Relaxed structures from a DFT study of Ge on Al's site next to Si on Al's site in AlN (P63mc)

They can include metastable forms and reference structures, such as a clean host or a free molecule. Learned potentials proposed many of the starting structures, and made any amorphous part.

A periodic cell (Al78GeN80Si, charge +2), relaxed in r2SCAN:
160
Lattice="-12.4284 0 0 6.2142 -5.3816 9.9578 -1.5535 13.4541 0" pbc="T T T"
Al -12.429 1.795 -0.001
Al -9.324 1.793 0.004
Al -6.215 1.766 0.022
Al -3.106 1.793 0.004
Al -10.881 4.487 0.004
Al -7.794 4.497 0.014
Al -4.636 4.496 0.014
Al -1.549 4.486 0.002
Al -12.428 7.176 0.001
Al -9.325 7.177 0.003
Al -6.216 7.178 0.007
Al -3.105 7.178 0.003
Al -10.874 9.864 0
Al -7.769 9.864 0.003
Al -4.663 9.865 0
Al -12.429 12.557 -0.001
Al -9.32 12.553 0
Al -6.217 12.553 0
Al -3.108 12.558 -0.001
N -10.879 -0.902 1.913
N -7.767 -0.891 1.898
N -4.662 -0.892 1.897
N -1.55 -0.901 1.913
N -9.321 1.792 1.9
N -6.214 1.801 1.898
N -3.109 1.791 1.899
N -0.001 1.794 1.9
N -10.874 4.485 1.902
N -7.761 4.479 1.895
N -4.667 4.482 1.896
N -1.556 4.483 1.899
N -9.319 7.172 1.901
N -6.215 7.173 1.902
N -3.109 7.18 1.911
N -0.002 7.182 1.912
N -10.881 9.863 1.913
N -7.768 9.866 1.905
N -4.655 9.863 1.912
N -1.555 9.863 1.883
Al -1.554 11.645 2.447
Al -10.877 0.9 2.482
Al -7.769 0.899 2.495
Al -4.66 0.898 2.495
Al -1.552 0.9 2.482
Al -9.323 3.587 2.493
Al -6.215 3.59 2.508
Al -3.107 3.585 2.492
Al 0 3.589 2.488
Al -10.873 6.28 2.488
Al -7.768 6.278 2.494
Al -4.664 6.281 2.491
Al -1.554 6.273 2.486
Al -9.32 8.965 2.487
Al -6.216 8.966 2.488
Al -3.098 8.974 2.461
Al -0.011 8.974 2.459
Al -10.868 11.662 2.481
Al -7.768 11.661 2.487
Al -4.669 11.662 2.481
N -0.001 -1.902 4.413
N -9.321 -1.793 4.388
N -6.215 -1.795 4.388
N -3.109 -1.794 4.388
N -7.768 0.9 4.39
N -4.662 0.898 4.39
N -1.545 0.879 4.39
N 1.543 0.879 4.39
N -9.326 3.589 4.391
N -6.213 3.594 4.397
N -3.107 3.585 4.389
N -0.001 3.586 4.389
N -7.769 6.279 4.392
N -4.649 6.295 4.391
N -1.554 6.278 4.388
N 1.541 6.298 4.39
N -9.338 8.969 4.39
N -6.198 8.968 4.391
N -3.011 9.027 4.422
N -0.098 9.027 4.422
Al -1.571 -0.904 4.943
Al 1.569 -0.903 4.944
Al -7.761 -0.891 4.976
Al -4.669 -0.892 4.975
Al -9.322 1.795 4.976
Al -6.214 1.798 4.985
Al -3.109 1.792 4.976
Al 0 1.798 4.976
Al -7.77 4.485 4.987
Al -4.657 4.488 4.984
Al -1.554 4.478 4.979
Al 1.55 4.49 4.978
Al -9.322 7.174 4.982
Al -6.215 7.173 4.983
Al -3.093 7.161 4.984
Al -0.015 7.162 4.983
Al -7.769 9.865 4.975
Al -4.668 9.881 4.981
Si -1.554 9.869 4.952
Al 1.56 9.881 4.98
N -0.001 -3.567 6.773
N -6.215 -3.587 6.875
N -3.103 -3.587 6.873
N 3.102 -3.587 6.873
N -7.775 -0.895 6.876
N -4.655 -0.896 6.875
N -1.536 -0.911 6.869
N 1.535 -0.911 6.869
N -6.214 1.792 6.882
N -3.104 1.785 6.876
N 0 1.791 6.878
N 3.102 1.785 6.876
N -7.769 4.483 6.886
N -4.657 4.485 6.881
N -1.555 4.483 6.878
N 1.551 4.486 6.878
N -9.324 7.176 6.881
N -6.212 7.174 6.882
N -3.101 7.181 6.875
N -0.007 7.181 6.874
Al -6.215 -1.793 7.467
Al -3.135 -1.807 7.48
Ge -0.001 -1.779 7.463
Al 3.134 -1.806 7.479
Al -7.766 0.901 7.473
Al -4.664 0.899 7.473
Al -1.554 0.927 7.477
Al 1.552 0.928 7.478
Al -6.213 3.587 7.47
Al -3.108 3.587 7.471
Al -0.001 3.594 7.471
Al 3.104 3.588 7.466
Al -7.769 6.278 7.47
Al -4.665 6.273 7.472
Al -1.555 6.269 7.475
Al 1.557 6.275 7.471
Al -3.143 8.948 7.47
Al 0.035 8.948 7.469
Al -6.223 8.964 7.47
Al 3.115 8.964 7.469
N -1.545 -4.476 9.35
N 1.543 -4.477 9.349
N -0.001 -1.806 9.332
N -4.658 -4.484 9.369
N 4.656 -4.483 9.368
N -6.215 -1.794 9.365
N -3.105 -1.795 9.364
N 3.103 -1.795 9.364
N -4.661 0.896 9.371
N -1.551 0.89 9.364
N 1.551 0.891 9.367
N 4.658 0.897 9.374
N -6.212 3.587 9.371
N -3.107 3.586 9.371
N -0.001 3.586 9.371
N 3.102 3.585 9.369
N -7.769 6.282 9.373
N -4.659 6.281 9.373
N -1.554 6.279 9.368
N 1.55 6.281 9.372
Al 4.66 4.483 9.935

A periodic cell (Al78GeN80Si), relaxed in r2SCAN:
160
Lattice="-12.4284 0 0 6.2142 -5.3816 9.9578 -1.5535 13.4541 0" pbc="T T T"
Al -12.398 1.758 0.005
Al -9.355 1.757 0.004
Al -10.878 4.48 0.012
Al -12.427 7.184 0.006
Al -9.327 7.175 0.006
Al -7.774 9.87 0.003
Al -4.658 9.872 0.005
Al -6.214 12.555 0.008
Ge -12.419 12.472 0.062
N -7.794 -0.902 1.901
N -4.662 -0.896 1.905
N -1.53 -0.902 1.903
N -6.241 1.783 1.901
N -3.082 1.786 1.904
N -10.879 4.488 1.911
N -7.781 4.463 1.894
N -4.659 4.475 1.893
N -1.542 4.467 1.897
N -9.33 7.184 1.902
N -6.215 7.173 1.897
N -3.101 7.179 1.896
N 0 7.192 1.904
N -10.89 9.909 1.903
N -7.774 9.872 1.901
N -4.658 9.872 1.903
N -1.54 9.909 1.906
N -9.436 1.73 1.965
N 0.11 1.732 1.967
Al -7.784 0.873 2.514
Al -4.661 0.897 2.488
Al -1.541 0.873 2.517
Al -9.337 3.596 2.504
Al -6.217 3.581 2.479
Al -3.102 3.583 2.487
Al 0.009 3.598 2.512
Al -10.881 6.29 2.494
Al -7.775 6.276 2.474
Al -4.656 6.276 2.475
Al -1.549 6.278 2.481
Al -9.334 8.986 2.488
Al -6.216 8.974 2.481
Al -3.097 8.982 2.485
Al -0.001 8.991 2.503
Al -7.775 11.665 2.494
Al -4.657 11.664 2.496
Al -10.876 11.68 2.596
Al -1.561 11.677 2.603
Si -10.878 0.941 2.687
N 1.547 -0.758 2.772
N -6.205 -1.784 4.392
N -3.119 -1.783 4.393
N -7.779 0.899 4.409
N -4.661 0.9 4.391
N -1.545 0.899 4.412
N -9.312 3.618 4.39
N -6.214 3.58 4.371
N -3.102 3.585 4.382
N -0.018 3.621 4.401
N -7.768 6.28 4.37
N -4.657 6.271 4.371
N -1.553 6.284 4.378
N 1.547 6.282 4.388
N -9.321 8.963 4.381
N -6.215 8.979 4.377
N -3.112 8.963 4.378
N -0.002 8.975 4.405
N -9.238 -1.843 4.497
N -0.089 -1.844 4.502
N 1.552 1.097 4.453
Al 1.551 -0.882 4.802
Al -6.212 7.18 4.938
Al -7.745 -0.901 5.03
Al -4.662 -0.896 4.989
Al -1.581 -0.9 5.033
Al -6.212 1.794 4.983
Al -3.111 1.796 4.987
Al -9.285 1.855 5.039
Al -0.039 1.855 5.041
Al -7.754 4.493 4.96
Al -4.662 4.474 4.953
Al -1.568 4.505 4.985
Al 1.553 4.497 4.99
Al -9.324 7.178 4.96
Al -3.106 7.18 4.955
Al -0.003 7.179 4.984
Al -1.569 9.843 5.024
Al 1.566 9.844 5.024
Al -7.775 9.871 4.967
Al -4.656 9.872 4.966
N 1.553 -0.876 6.818
N -7.763 4.47 6.847
N -4.662 4.465 6.839
N -6.213 7.168 6.823
N -3.095 7.185 6.845
N -6.221 -3.589 6.864
N -3.101 -3.588 6.864
N -0.001 -3.607 6.918
N 3.107 -3.607 6.918
N -7.748 -0.891 6.92
N -4.662 -0.903 6.896
N -1.576 -0.89 6.923
N -6.211 1.792 6.883
N -3.111 1.794 6.886
N -0.015 1.808 6.917
N 3.12 1.806 6.915
N -1.56 4.489 6.885
N 1.555 4.486 6.888
N -9.331 7.183 6.85
N -0.001 7.17 6.885
Al 0.013 -1.785 7.435
Al 3.092 -1.785 7.435
Al -7.774 6.273 7.389
Al -4.65 6.269 7.38
Al -6.215 8.957 7.411
Al -6.209 -1.809 7.489
Al -3.115 -1.809 7.49
Al -7.758 0.899 7.492
Al -4.662 0.893 7.476
Al -1.565 0.9 7.495
Al 1.553 0.89 7.458
Al -6.212 3.59 7.458
Al -3.115 3.591 7.47
Al -0.004 3.603 7.488
Al 3.115 3.602 7.485
Al -1.56 6.284 7.47
Al 1.558 6.284 7.47
Al -3.116 8.963 7.476
Al -0.001 8.959 7.491
Al 3.114 8.964 7.477
N -7.833 6.239 9.243
N -4.587 6.233 9.231
N -4.663 -4.484 9.288
N -1.575 -4.49 9.389
N 1.553 -4.488 9.39
N 4.679 -4.49 9.39
N -6.208 -1.822 9.399
N -3.117 -1.822 9.4
N 0.002 -1.797 9.357
N 3.105 -1.796 9.357
N -4.664 0.89 9.377
N -1.561 0.893 9.389
N 1.553 0.894 9.366
N 4.668 0.894 9.387
N -6.214 3.593 9.363
N -3.11 3.582 9.373
N -0.001 3.594 9.382
N 3.109 3.589 9.382
N -1.552 6.283 9.373
N 1.552 6.283 9.373
Al -1.553 -0.911 9.949
Al 1.554 -0.903 9.946
Al -0.009 -3.59 9.95
Al 3.114 -3.589 9.952
Al 4.659 -0.908 9.95
Al 0.001 1.793 9.955
Al 3.107 1.792 9.955
Al -4.661 4.495 9.951
Al 4.664 4.496 9.956
Al -3.117 7.162 9.951
Al 3.117 7.163 9.953

A periodic cell (Al78GeN80Si, charge -2), relaxed in r2SCAN:
160
Lattice="-12.4284 0 0 6.2142 -5.3816 9.9578 -1.5535 13.4541 0" pbc="T T T"
Al -10.892 4.449 0.01
Al -9.32 7.15 0.012
Al -12.418 7.178 0.001
Al -4.637 9.901 0.003
Al -6.175 12.563 0.017
Al -12.405 1.657 0.077
Al -2.968 12.607 0.071
Ge -12.733 12.75 0.3
N -7.791 -0.909 1.889
N -4.679 -0.891 1.913
N -9.36 1.778 1.91
N -6.238 1.779 1.893
N -3.117 1.796 1.905
N -10.884 4.493 1.914
N -7.773 4.476 1.893
N -4.667 4.475 1.876
N -1.567 4.505 1.9
N -9.322 7.167 1.908
N -6.215 7.175 1.879
N -3.106 7.183 1.881
N 0.002 7.196 1.901
N -10.876 9.884 1.883
N -7.77 9.867 1.901
N -4.667 9.872 1.908
N -1.553 9.902 1.901
N -1.607 -0.897 1.986
N -0.033 1.847 1.995
Al -4.659 6.275 2.437
Al -7.803 0.878 2.491
Al -4.672 0.897 2.489
Al -1.562 0.9 2.534
Al -9.336 3.578 2.483
Al -6.222 3.572 2.459
Al -3.106 3.587 2.474
Al -0.019 3.62 2.52
Al -10.879 6.284 2.492
Al -7.765 6.273 2.472
Al -1.552 6.293 2.473
Al -9.332 8.976 2.472
Al -6.217 8.968 2.474
Al -3.101 8.984 2.464
Al 0 9.003 2.491
Al -10.904 11.674 2.536
Al -7.787 11.667 2.484
Al -4.694 11.667 2.513
Al -10.929 0.932 2.625
Al -1.612 11.681 2.626
N 1.521 -0.883 2.79
N -4.653 6.264 4.327
N -6.204 -1.794 4.383
N -3.147 -1.791 4.408
N -7.776 0.892 4.402
N -4.667 0.898 4.397
N -1.569 0.907 4.44
N -9.318 3.606 4.383
N -6.212 3.573 4.356
N -3.106 3.591 4.379
N -0.018 3.635 4.427
N -7.746 6.275 4.375
N -1.551 6.289 4.377
N 1.555 6.282 4.388
N -9.316 8.949 4.364
N -6.21 8.955 4.379
N -3.113 8.951 4.359
N -0.001 8.97 4.395
N -9.216 -1.859 4.483
N -0.128 -1.862 4.535
N 1.543 1.036 4.537
Al 1.549 -0.9 4.764
Al -7.76 4.476 4.945
Al -4.667 4.48 4.909
Al -6.184 7.16 4.936
Al -3.113 7.172 4.91
Al -4.651 9.871 4.949
Al -7.746 -0.912 5.018
Al -4.678 -0.901 4.997
Al -1.603 -0.897 5.033
Al -9.31 1.824 5.026
Al -6.22 1.787 4.974
Al -3.121 1.803 4.995
Al -0.026 1.84 5.034
Al -1.567 4.507 4.993
Al 1.558 4.495 4.995
Al -9.311 7.173 4.957
Al 0.005 7.177 4.986
Al -1.572 9.832 5.017
Al 1.573 9.844 5.005
Al -7.776 9.862 4.952
N -6.207 -3.616 6.833
N -3.075 -3.583 6.825
N 1.552 -0.904 6.829
N -7.754 4.457 6.822
N -4.669 4.544 6.804
N -3.162 7.145 6.807
N -9.289 7.176 6.836
N -0.004 -3.638 6.908
N 3.109 -3.618 6.895
N -7.737 -0.9 6.915
N -4.669 -0.908 6.9
N -1.583 -0.881 6.924
N -6.2 1.802 6.876
N -3.13 1.82 6.895
N -0.025 1.82 6.928
N 3.134 1.804 6.918
N -1.567 4.498 6.894
N 1.568 4.496 6.897
N -6.077 7.098 6.859
N -0.001 7.16 6.888
Al 0.006 -1.797 7.418
Al 3.096 -1.796 7.427
Al 1.552 0.88 7.42
Al -7.741 6.246 7.418
Si -4.583 6.232 7.412
Al -6.176 8.969 7.411
Al -6.207 -1.841 7.516
Al -3.116 -1.81 7.492
Al -7.751 0.892 7.487
Al -4.664 0.887 7.484
Al -1.571 0.911 7.491
Al -6.217 3.598 7.453
Al -3.115 3.617 7.505
Al 0.004 3.612 7.489
Al 3.124 3.598 7.489
Al -1.567 6.278 7.504
Al 1.592 6.296 7.506
Al -3.127 8.957 7.467
Al 0.008 8.953 7.491
Al 3.121 8.959 7.475
N -4.264 6.044 9.022
N -4.624 -4.302 9.207
N -7.881 6.159 9.217
N 4.63 -4.465 9.348
N -0.001 -1.808 9.348
N 1.552 0.89 9.349
N -6.197 3.582 9.347
N -1.559 -4.502 9.356
N 1.554 -4.482 9.384
N -6.225 -1.835 9.408
N -3.097 -1.791 9.388
N 3.103 -1.79 9.352
N -4.663 0.875 9.38
N -1.548 0.892 9.384
N 4.675 0.893 9.381
N -3.088 3.534 9.392
N 0.014 3.608 9.382
N 3.113 3.575 9.383
N -1.498 6.297 9.39
N 1.597 6.313 9.4
Al -0.009 -3.603 9.942
Al 3.111 -3.583 9.949
Al -1.546 -0.906 9.943
Al 1.55 -0.907 9.922
Al 0.007 1.802 9.933
Al 3.108 1.785 9.935
Al -4.653 4.514 9.934
Al 4.681 4.493 9.949
Al -3.134 7.151 9.939
Al -3.114 -3.607 9.955
Al 4.667 -0.918 9.95
Al -1.554 4.496 9.956
